Relaxed crystal structures

Cr(OH)2 (C2/m), relaxed in r2SCAN:
{"group": "C2/m", "cell": {"a": 6.495, "b": 3.05, "c": 4.596, "beta": 82.77}, "sites": [["Cr", "2a", 0, 0, 0], ["O", "4i", 0.3616, 0, 0.2393], ["H", "4i", 0.3537, 0, 0.4503]]}

Cr(OH)2 (P1), relaxed in r2SCAN:
{"group": "P1", "cell": {"a": 3.01, "b": 5.266, "c": 5.756, "alpha": 89.73, "beta": 88.26, "gamma": 82.16}, "sites": [["Cr", "1a", 0, 0, 0], ["Cr", "1a", 0.3891, 0.3088, 0.502], ["O", "1a", 0.4471, 0.2351, 0.906], ["O", "1a", 0.5591, 0.7422, 0.0466], ["O", "1a", 0.8269, 0.5671, 0.5478], ["O", "1a", 0.9489, 0.0748, 0.404], ["H", "1a", 0.4314, 0.4091, 0.9663], ["H", "1a", 0.5903, 0.6827, 0.2059], ["H", "1a", 0.7795, 0.6265, 0.7073], ["H", "1a", 0.957, 0.9007, 0.4645]]}

Cr2O4(OH)·H2O (P1), relaxed in r2SCAN:
{"group": "P1", "cell": {"a": 5.428, "b": 5.24, "c": 5.156, "alpha": 114.15, "beta": 119.44, "gamma": 74.61}, "sites": [["Cr", "1a", 0, 0, 0], ["Cr", "1a", 0.6615, 0.6447, 0.1858], ["O", "1a", 0.3232, 0.7314, 0.9857], ["O", "1a", 0.7138, 0.2985, 0.078], ["O", "1a", 0.8675, 0.7632, 0.1201], ["O", "1a", 0.738, 0.7921, 0.5651], ["O", "1a", 0.2436, 0.1802, 0.4492], ["O", "1a", 0.0893, 0.2115, 0.8437], ["H", "1a", 0.1729, 0.1866, 0.6081], ["H", "1a", 0.4358, 0.092, 0.5209], ["H", "1a", 0.0667, 0.4105, 0.9502]]}

CrO2·H2O (P1), relaxed in r2SCAN:
{"group": "P1", "cell": {"a": 5.249, "b": 5.297, "c": 5.338, "alpha": 102.06, "beta": 119.04, "gamma": 105.88}, "sites": [["Cr", "1a", 0, 0, 0], ["Cr", "1a", 0.4797, 0.3373, 0.812], ["O", "1a", 0.1476, 0.1683, 0.4333], ["O", "1a", 0.2476, 0.77, 0.1276], ["O", "1a", 0.3815, 0.2768, 0.0614], ["O", "1a", 0.6179, 0.6998, 0.9157], ["O", "1a", 0.7827, 0.2415, 0.8763], ["O", "1a", 0.8666, 0.7783, 0.5694], ["H", "1a", 0.0963, 0.5654, 0.0433], ["H", "1a", 0.3748, 0.7716, 0.0396], ["H", "1a", 0.6677, 0.6013, 0.4104], ["H", "1a", 0.9136, 0.8987, 0.4653]]}

CrO(OH)2 (P1), relaxed in r2SCAN:
{"group": "P1", "cell": {"a": 5.208, "b": 5.175, "c": 5.276, "alpha": 58, "beta": 58.12, "gamma": 55.85}, "sites": [["Cr", "1a", 0, 0, 0.017], ["Cr", "1a", 0.4962, 0.4985, 0.4808], ["O", "1a", 0.7031, 0.1456, 0.3485], ["O", "1a", 0.3483, 0.7892, 0.1494], ["O", "1a", 0.0964, 0.4014, 0.756], ["O", "1a", 0.3002, 0.8542, 0.6436], ["O", "1a", 0.6539, 0.1965, 0.8452], ["O", "1a", 0.9002, 0.5957, 0.2354], ["H", "1a", 0.4748, -0.0619, 0.5456], ["H", "1a", 0.5408, 0.0434, -0.0399], ["H", "1a", -0.0029, 0.5101, 0.9112], ["H", "1a", 0.053, 0.422, 0.3507]]}

Cr2O4(OH)·H2O (P1), relaxed in r2SCAN:
{"group": "P1", "cell": {"a": 5.429, "b": 5.24, "c": 5.342, "alpha": 97.19, "beta": 122.8, "gamma": 105.4}, "sites": [["Cr", "1a", 0, 0, 0], ["Cr", "1a", 0.4757, 0.3553, 0.8143], ["O", "1a", 0.173, 0.2078, 0.435], ["O", "1a", 0.2456, 0.7885, 0.156], ["O", "1a", 0.3374, 0.2687, 0.0143], ["O", "1a", 0.6359, 0.7015, 0.922], ["O", "1a", 0.7475, 0.2368, 0.8803], ["O", "1a", 0.7942, 0.82, 0.5507], ["H", "1a", 0.1165, 0.5895, 0.0497], ["H", "1a", 0.5647, 0.8136, 0.3918], ["H", "1a", 0.9147, 0.9082, 0.479]]}

CrO2(OH) (P1), relaxed in r2SCAN:
{"group": "P1", "cell": {"a": 5.166, "b": 5.228, "c": 5.068, "alpha": 118.17, "beta": 114.7, "gamma": 76.72}, "sites": [["Cr", "1a", 0, 0, 0], ["Cr", "1a", 0.6262, 0.6386, 0.1734], ["O", "1a", 0.2747, 0.6916, 1.0482], ["O", "1a", 0.7041, 0.2986, -0.0543], ["O", "1a", 0.766, 0.8657, 0.139], ["O", "1a", 0.7444, 0.7047, 0.55], ["O", "1a", 0.1764, 0.2549, 0.3925], ["O", "1a", 0.1596, 0.0452, 0.7821], ["H", "1a", 0.3616, 0.1931, 0.5126], ["H", "1a", 0.0718, 0.1998, 0.7126]]}

Cr2O5·H2O (P1), relaxed in r2SCAN:
{"group": "P1", "cell": {"a": 5.41, "b": 5.124, "c": 5.041, "alpha": 113.22, "beta": 120.07, "gamma": 75.09}, "sites": [["Cr", "1a", 0.006, 0.015, 0.989], ["Cr", "1a", 0.6609, 0.6416, 0.1933], ["O", "1a", 0.3234, 0.7366, 0.9767], ["O", "1a", 0.7108, 0.2891, 0.0888], ["O", "1a", 0.8755, 0.7594, 0.1428], ["O", "1a", 0.7279, 0.7923, 0.585], ["O", "1a", 0.2499, 0.1594, 0.4521], ["O", "1a", 0.0571, 0.2178, 0.8437], ["H", "1a", 0.1656, 0.1887, 0.6034], ["H", "1a", 0.4303, 0.0424, 0.5286]]}

SrCrO2 (P4/mmm), relaxed in r2SCAN:
{"group": "P4/mmm", "cell": {"a": 3.975, "c": 3.425}, "sites": [["Sr", "1a", 0, 0, 0], ["Cr", "1d", 0.5, 0.5, 0.5], ["O", "2e", 0, 0.5, 0.5]]}

Cr(OH)2 (I4122), relaxed in r2SCAN:
{"group": "I4_122", "cell": {"a": 4.202, "c": 11.35}, "sites": [["Cr", "4a", 0, 0, 0], ["O", "8f", 0.2186, 0.25, 0.125], ["H", "8f", 0.4479, 0.25, 0.125]]}
